Relaxed structures: SiSe2

In SiSe2, one Si atom in 8 (site 2 of 2) was replaced by Pd or Ir. All runs used one cell of 24 atoms, in which the atoms and the lattice relaxed.

SiSe2 (P21/c), relaxed in rVV10 (our DFT code):
{"group": "P2_1/c", "cell": {"a": 6.277, "b": 17.151, "c": 6.232, "beta": 100.9}, "sites": [["Se", "4e", 0.0038, 0.1816, 0.2469], ["Se", "4e", 0.0079, 0.0496, 0.7514], ["Se", "4e", 0.4957, 0.6899, 0.7553], ["Se", "4e", 0.4973, 0.0778, 0.253], ["Si", "4e", 0.1266, 0.0646, 0.1252], ["Si", "4e", 0.3745, 0.1954, 0.3701]]}

SiSe2 (P21/c), relaxed in BEEF-vdW (VASP):
{"group": "P2_1/c", "cell": {"a": 6.819, "b": 17.428, "c": 6.383, "beta": 101.73}, "sites": [["Se", "4e", 0.0051, 0.0451, 0.7545], ["Se", "4e", 0.0054, 0.1804, 0.2255], ["Se", "4e", 0.4578, 0.0797, 0.2333], ["Se", "4e", 0.4706, 0.1952, 0.7056], ["Si", "4e", 0.1169, 0.0648, 0.1161], ["Si", "4e", 0.3461, 0.1957, 0.3384]]}

SiSe2 (P21/c), relaxed in HSE06+D3(BJ) (VASP):
{"group": "P2_1/c", "cell": {"a": 6.17, "b": 16.494, "c": 6.091, "beta": 101.61}, "sites": [["Se", "4e", 0.0082, 0.1833, 0.2512], ["Se", "4e", 0.0089, 0.0509, 0.7516], ["Se", "4e", 0.4904, 0.6885, 0.7481], ["Se", "4e", 0.4983, 0.0764, 0.2556], ["Si", "4e", 0.1279, 0.0647, 0.127], ["Si", "4e", 0.3786, 0.1955, 0.3762]]}

Pd substituting for Si (site 2 of 2) in SiSe2 (P21/c), 1 in 8, spin-polarized, relaxed in rVV10 (our DFT code):
24
Lattice="-1.2395 0.0704 6.2107 6.3114 0.0754 -0.2399 0.2075 16.7507 0.2311" pbc="T T T"
Si 0.437 1.301 0.637
Si 4.021 11.721 0.682
Se 5.752 3.386 0.861
Se 3.118 9.718 1.442
Se 5.855 16.193 1.357
Se 3.037 13.67 1.467
Se 0.133 7.551 1.634
Se -0.111 11.444 1.696
Se 2.392 1.623 1.83
Se 2.682 5.32 1.828
Si 5.304 9.5 2.184
Pd 1.234 3.542 2.897
Si 3.389 13.576 3.774
Si 0.418 7.208 3.91
Se -0.427 5.05 4.403
Se 2.426 15.577 4.441
Se -0.793 0.904 4.554
Se 2.433 11.62 4.595
Se 5.542 13.85 4.592
Se -0.734 9.06 4.709
Se 2.473 6.988 4.983
Se 2.393 3.021 5.093
Si 4.577 15.858 5.289
Si 1.495 5.002 5.804

Pd substituting for Si (site 2 of 2) in SiSe2 (P21/c), 1 in 8, spin-polarized, relaxed in HSE06+D3(BJ) (VASP) (doubtful: this method may have relaxed the cell to another structure than the given one):
24
Lattice="-1.1978 0.1385 6.0226 6.2893 0.0168 -0.1931 0.0693 15.8835 0.3914" pbc="T T T"
Si 0.402 1.238 0.618
Si 3.86 11.055 0.804
Se 5.422 3.037 0.941
Se 6.016 10.899 1.497
Se 2.872 12.954 1.538
Se 5.843 15.159 1.471
Se 3.008 9.111 1.621
Se 2.297 1.72 1.718
Se -0.038 7.075 1.712
Se 2.676 4.971 1.916
Si 5.168 8.944 2.282
Pd 1.094 3.397 2.893
Si 3.274 12.885 3.777
Si 0.372 6.873 3.932
Se -0.699 1.002 4.387
Se -0.357 4.76 4.504
Se 5.417 13.085 4.502
Se 2.408 14.867 4.457
Se 2.297 11.004 4.592
Se -0.771 8.673 4.703
Se 2.816 3.093 4.913
Se 2.42 6.806 4.894
Si 4.528 15.038 5.253
Si 1.606 4.818 5.724

Ir substituting for Si (site 2 of 2) in SiSe2 (P21/c), 1 in 8, spin-polarized, relaxed in rVV10 (our DFT code):
24
Lattice="-1.1563 0.0635 6.1257 6.2205 0.0638 -0.1704 0.1709 17.2848 0.2027" pbc="T T T"
Si 0.518 1.057 0.656
Si 3.844 12.053 0.743
Se 5.95 3.19 1.258
Se 5.82 16.479 1.42
Se 2.954 10.042 1.5
Se 6.029 11.843 1.487
Se 2.878 14.024 1.495
Se 2.605 1.358 1.62
Se 3.015 5.496 1.733
Se -0.097 7.802 1.695
Si 5.137 9.837 2.263
Ir 1.876 3.533 2.424
Si 3.252 13.958 3.789
Si 0.245 7.586 3.984
Se 5.328 0.916 4.304
Se 5.424 14.245 4.55
Se 2.307 15.971 4.464
Se 2.316 11.988 4.578
Se 2.542 3.427 4.744
Se 2.437 7.413 4.722
Se -0.755 9.551 4.719
Se -0.627 5.587 4.788
Si 4.472 16.253 5.254
Si 1.574 5.398 5.537

Ir substituting for Si (site 2 of 2) in SiSe2 (P21/c), 1 in 8, spin-polarized, relaxed in BEEF-vdW (VASP) (doubtful):
24
Lattice="-1.1453 0.0301 6.2698 6.761 0.0811 -0.0618 0.2316 17.647 0.1212" pbc="T T T"
Si 0.525 1.018 0.675
Si 4.399 12.326 1.037
Se 6.467 3.146 1.341
Se 3.073 5.532 1.4
Se 2.619 1.416 1.529
Se 6.494 16.831 1.525
Se -0.038 8.07 1.678
Se 3.532 10.298 1.722
Se 6.59 12.083 1.708
Se 3.384 14.226 1.876
Ir 1.885 3.631 2.197
Si 5.717 10.065 2.424
Si 0.299 7.753 3.938
Si 3.809 14.242 4.162
Se 2.679 3.64 4.475
Se 5.854 0.805 4.611
Se -0.558 5.723 4.629
Se 2.48 7.545 4.662
Se -0.713 9.662 4.744
Se 5.993 14.53 4.834
Se 2.904 16.264 4.812
Se 2.83 12.331 5.022
Si 1.627 5.504 5.354
Si 5.078 16.537 5.533

Ir substituting for Si (site 2 of 2) in SiSe2 (P21/c), 1 in 8, spin-polarized, relaxed in r2SCAN+D3(BJ) (VASP) (doubtful):
24
Lattice="-1.0346 0.0418 6.0646 6.2468 0.0677 -0.0405 0.1863 17.1913 0.1467" pbc="T T T"
Si 0.504 1.021 0.674
Si 3.954 11.979 0.914
Se 5.915 3.093 1.374
Se 2.967 5.445 1.546
Se 5.922 16.373 1.523
Se 2.559 1.38 1.57
Se -0.034 7.788 1.633
Se 3.091 9.985 1.626
Se -0.133 11.694 1.648
Se 3.002 13.899 1.686
Ir 1.802 3.543 2.277
Si 5.246 9.78 2.349
Si 0.321 7.547 3.874
Si 3.421 13.881 3.935
Se 5.448 0.859 4.441
Se 2.629 3.48 4.509
Se -0.521 5.55 4.601
Se 2.475 7.373 4.607
Se -0.657 9.464 4.629
Se 5.57 14.157 4.64
Se 2.512 15.872 4.587
Se 2.503 11.953 4.732
Si 1.64 5.362 5.336
Si 4.649 16.133 5.34

Ir substituting for Si (site 2 of 2) in SiSe2 (P21/c), 1 in 8, spin-polarized, relaxed in HSE06+D3(BJ) (VASP) (doubtful: this method may have relaxed the cell to another structure than the given one):
24
Lattice="-1.1766 0.0858 6.0149 6.179 0.0576 -0.1956 0.1654 16.1452 0.2722" pbc="T T T"
Si 0.458 1.203 0.629
Si 3.839 11.275 0.757
Se 5.549 3.127 1.134
Se 5.807 15.485 1.428
Se 2.978 9.317 1.537
Se 5.986 11.104 1.473
Se 2.868 13.178 1.501
Se 2.427 1.645 1.607
Se 0.015 7.236 1.631
Se 2.638 5.19 1.78
Si 5.127 9.141 2.221
Ir 1.295 3.477 2.716
Si 3.251 13.087 3.743
Si 0.414 6.979 3.846
Se -0.301 4.823 4.286
Se -0.794 0.916 4.392
Se 2.354 15.05 4.431
Se 2.312 11.176 4.536
Se 5.383 13.306 4.481
Se -0.703 8.782 4.643
Se 2.549 3.013 4.709
Se 2.465 6.842 4.813
Si 4.476 15.263 5.21
Si 1.619 4.847 5.598
